Relaxed surfaces of SrV7Ba16I48 (P-1)

Miller indices refer to the conventional cell with roughly a = 15.0 Å, b = 17.5 Å, c = 13.2 Å, alpha = 90.0°, beta = 124.0°, gamma = 90.0°. A slab's termination, or an adsorbate's site, needn't be the most stable one. Unless it was free, the lattice is the bulk crystal's, which may come from another functional.

A (10-1) slab (16 Ba, 48 I, 1 Sr and 7 V atoms, net moment 21 μB), relaxed in r2SCAN+rVV10+U with the first 28 atoms held:
72
Lattice="13.325 0 0 0.0697 17.5351 0 0 0 26.5522" pbc="T T F"
Ba 0.059 0.983 11.222
Ba 6.734 3.46 11.247
Ba 0.085 9.709 11.294
Ba 6.737 12.172 11.277
I 9.158 5.893 11.737
I 2.52 7.299 11.758
I 9.151 14.567 11.766
I 2.538 16.095 11.781
I 6.196 0.176 12.199
I 12.85 4.246 12.209
I 6.203 8.907 12.218
I 12.86 12.97 12.231
I 11.392 17.272 13.772
I 4.903 4.607 13.987
I 11.51 8.667 14.036
I 4.911 13.297 14.014
I 2.069 1.662 14.43
I 8.527 2.917 14.53
I 1.86 10.264 14.55
I 8.522 11.63 14.556
Ba 10.937 5.4 14.908
Ba 4.399 16.568 14.946
Ba 4.296 7.845 14.966
Ba 10.961 14.028 14.965
I 1.173 6.184 15.475
I 7.836 7.006 15.514
I 1.293 14.673 15.458
I 7.857 15.728 15.543
I 8.98 4.666 7.949
I 2.315 8.568 7.991
I 8.995 13.389 7.987
I 2.313 17.307 8.026
I 6.101 1.405 8.321
I 12.785 3.014 8.315
I 6.116 10.207 8.34
I 12.806 11.733 8.362
Ba 1.781 5.374 9.107
Ba 8.441 7.84 9.098
I 5.345 6.141 9.227
I 12.009 7.066 9.245
Ba 1.786 14.106 9.173
Ba 8.462 16.572 9.167
I 5.351 14.883 9.269
I 12.014 15.794 9.29
V 10.944 4.45 9.98
V 4.291 8.753 10.008
V 10.953 13.161 10.017
V 4.327 17.523 10.006
I 9.85 1.86 10.708
I 3.219 2.617 10.722
I 9.88 10.561 10.784
I 3.217 11.345 10.811
V 6.729 4.4 16.244
V 0.073 8.776 16.269
V 6.738 13.104 16.278
Sr 0.116 17.532 16.358
I 5.633 1.775 16.941
I 5.659 10.47 17.011
I 12.216 2.917 17.101
I 12.326 11.389 17.073
Ba 9.088 1.025 17.242
Ba 2.557 3.509 17.223
Ba 9.235 9.705 17.218
Ba 2.591 12.083 17.294
I 4.889 5.867 17.885
I 11.548 7.307 17.893
I 4.877 14.554 17.905
I 11.244 15.946 18.026
I 2.003 8.91 18.339
I 8.553 4.176 18.389
I 8.605 12.833 18.381
I 2.226 0.418 18.611

A (001) slab (16 Ba, 48 I, 1 Sr and 7 V atoms, net moment 21 μB), relaxed in r2SCAN+rVV10+U with the first 20 atoms held:
72
Lattice="14.996 0 0 0.065 17.5351 0 0 0 27.8119" pbc="T T F"
I 5.049 15.9 13.236
I 6.317 2.887 13.326
I 13.985 2.651 13.374
I 5.254 7.298 13.367
I 12.737 7.315 13.397
I 6.412 11.376 13.387
I 13.927 11.383 13.388
I 12.741 16.111 13.397
V 0.134 0.025 13.906
Sr 7.632 0.025 13.906
V 0.166 8.792 13.906
V 7.664 8.792 13.906
I 2.588 1.474 14.415
I 1.401 6.202 14.423
I 8.916 6.209 14.425
I 2.592 10.269 14.415
I 10.075 10.287 14.445
I 1.344 14.933 14.438
I 9.012 14.698 14.486
I 10.28 1.685 14.576
I 2.963 1.978 7.934
I 10.466 10.734 7.967
V 4.202 4.249 8.787
V 11.747 12.995 8.762
I 13.911 2.839 8.915
I 5.178 6.875 8.897
I 12.729 15.621 8.865
I 6.352 11.548 8.962
I 14.116 11.646 9.087
I 6.571 2.899 9.158
I 8.614 17.075 10.796
Ba 11.904 1.05 10.962
I 10.739 4.357 11.025
Ba 4.287 9.793 11.027
I 3.064 13.006 10.97
Ba 4.056 1.175 11.139
I 0.852 8.462 11.089
I 8.452 8.683 11.149
Ba 11.727 9.889 11.15
I 0.898 17.368 11.137
I 2.924 4.419 11.222
Ba 14.444 5.194 11.214
Ba 7.098 13.869 11.208
Ba 7.467 5.427 11.278
I 10.617 13.14 11.267
Ba 14.85 14.082 11.343
Ba 0.478 3.502 16.469
I 4.711 4.444 16.545
Ba 7.861 12.158 16.534
Ba 8.231 3.716 16.604
Ba 0.885 12.391 16.598
I 12.405 13.166 16.59
I 14.43 0.217 16.675
Ba 3.601 7.696 16.662
I 6.876 8.902 16.662
I 14.477 9.122 16.723
Ba 11.273 16.41 16.673
I 12.264 4.578 16.842
Ba 11.042 7.792 16.785
I 4.59 13.227 16.787
Ba 3.424 16.535 16.85
I 6.714 0.51 17.016
I 1.212 5.939 18.725
I 8.758 14.685 18.654
I 8.977 6.037 18.85
I 2.599 1.963 18.947
I 10.15 10.71 18.915
I 1.418 14.745 18.897
V 3.581 4.59 19.05
V 11.126 13.336 19.025
I 4.863 6.85 19.845
I 12.366 15.607 19.878

A (10-1) slab (16 Ba, 48 I, 1 Sr and 7 V atoms, net moment 21 μB), relaxed in r2SCAN+rVV10+U with the first 24 atoms held:
72
Lattice="13.325 0 0 0.0697 17.5351 0 0 0 27.8775" pbc="T T F"
I 4.872 5.905 11.781
I 11.535 7.272 11.787
I 4.868 14.619 11.807
I 11.326 15.873 11.906
I 8.483 4.238 12.323
I 1.885 8.868 12.3
I 8.492 12.928 12.35
I 2.002 0.263 12.565
I 0.534 4.565 14.105
I 7.192 8.628 14.119
I 0.545 13.289 14.127
I 7.199 17.359 14.138
I 10.856 1.44 14.556
I 4.244 2.968 14.57
I 10.875 10.236 14.579
I 4.236 11.642 14.6
Ba 13.31 7.826 15.043
Ba 6.658 5.363 15.06
Ba 6.66 14.076 15.09
Ba 13.336 16.552 15.115
I 10.192 6.167 15.547
I 3.531 7.002 15.569
I 10.187 14.898 15.63
I 3.55 15.698 15.639
I 4.759 4.669 7.973
I 11.382 8.586 8.003
I 4.772 13.416 7.982
I 2.103 1.46 8.256
I 8.529 2.911 8.436
I 1.815 10.203 8.418
I 8.399 11.587 8.403
I 0.862 14.555 8.949
Ba 10.76 5.431 9.123
Ba 4.427 16.575 9.138
I 1.047 6.083 9.245
Ba 4.117 7.816 9.169
I 7.701 7.049 9.271
I 7.909 15.784 9.289
Ba 10.721 13.689 9.473
V 6.654 4.426 10.062
V 13.338 8.68 10.067
V 6.648 13.133 10.088
Sr 0.145 17.443 10.135
I 5.552 1.828 10.816
I 12.103 2.713 10.764
I 5.528 10.57 10.839
I 12.248 11.185 10.996
Ba 2.458 3.509 11.417
Ba 9.038 9.627 11.376
Ba 2.417 12.144 11.381
Ba 8.941 0.998 11.553
V 2.441 4.397 16.304
V 9.111 8.773 16.334
V 9.121 17.529 16.343
V 2.462 13.121 16.368
I 1.283 1.814 16.944
I 8.027 2.631 17.056
I 1.364 10.486 17.061
I 8.037 11.379 17.081
Ba 11.542 3.388 17.302
Ba 4.905 9.723 17.329
Ba 11.586 12.16 17.316
Ba 4.725 0.919 17.676
I 0.554 5.822 17.932
I 7.304 16.074 17.943
I 7.275 7.349 17.976
I 0.589 14.52 17.987
I 11.089 0.158 18.288
I 4.415 4.308 18.292
I 11.082 8.945 18.339
I 4.424 12.9 18.372
I 3.39 17.108 20.152

A (100) slab (16 Ba, 48 I, 1 Sr and 7 V atoms, net moment 21 μB), relaxed in r2SCAN+rVV10+U with the first 30 atoms held:
72
Lattice="13.1736 0 0 0.0034 17.5352 0 0 0 26.9154" pbc="T T F"
I 0.891 4.514 11.414
I 7.487 8.605 11.409
I 0.881 13.238 11.445
I 7.79 17.21 11.455
I 11.191 1.768 11.737
I 11.132 10.464 11.776
I 4.518 11.293 11.801
I 4.531 2.803 11.888
Ba 6.875 5.336 12.244
Ba 0.219 7.773 12.276
Ba 6.827 13.964 12.275
Ba 0.157 16.499 12.31
I 10.474 5.821 12.766
I 3.895 7.211 12.76
I 10.463 14.495 12.816
I 3.872 15.811 13.03
I 8.09 2.843 14.348
I 1.546 1.377 14.367
I 1.532 10.173 14.39
I 8.081 11.557 14.394
Ba 11.799 3.378 14.843
Ba 5.163 9.619 14.893
Ba 11.784 12.09 14.883
Ba 5.167 0.896 14.963
I 0.867 6.101 15.361
I 7.427 6.93 15.362
I 0.806 14.832 15.427
I 7.407 15.652 15.385
I 11.098 0.093 15.675
I 11.093 8.823 15.708
I 5.821 1.68 7.81
I 12.318 3.123 7.978
I 5.741 10.069 8.059
I 12.335 11.705 8.071
Ba 9.535 1.02 8.857
Ba 2.866 3.51 8.872
Ba 9.408 9.709 8.869
Ba 2.749 11.943 8.902
I 5.022 14.483 9.022
I 5.147 6.095 9.115
I 11.624 7.048 9.151
I 11.579 15.728 9.182
I 1.769 0.352 9.543
I 8.716 4.225 9.508
I 2.111 8.712 9.499
I 8.696 12.928 9.526
Sr 4.812 17.419 10.289
V 11.404 4.431 10.378
V 4.816 8.66 10.401
V 11.383 13.107 10.425
I 4.513 4.174 15.726
I 4.504 12.861 15.744
V 7.189 4.268 16.728
V 0.587 17.508 16.747
V 0.591 8.735 16.752
V 7.174 12.998 16.763
I 9.897 4.455 17.579
I 3.288 8.553 17.65
I 9.884 13.197 17.614
I 3.276 17.311 17.67
I 6.967 1.645 17.992
I 0.357 2.605 17.964
I 6.947 10.384 18.02
I 0.351 11.347 18.011
Ba 2.558 5.313 18.246
Ba 9.14 7.68 18.244
Ba 9.156 16.438 18.217
Ba 2.559 14.059 18.255
I 6.247 5.67 19.075
I 12.807 7.314 19.076
I 6.227 14.427 19.089
I 12.781 16.122 19.085
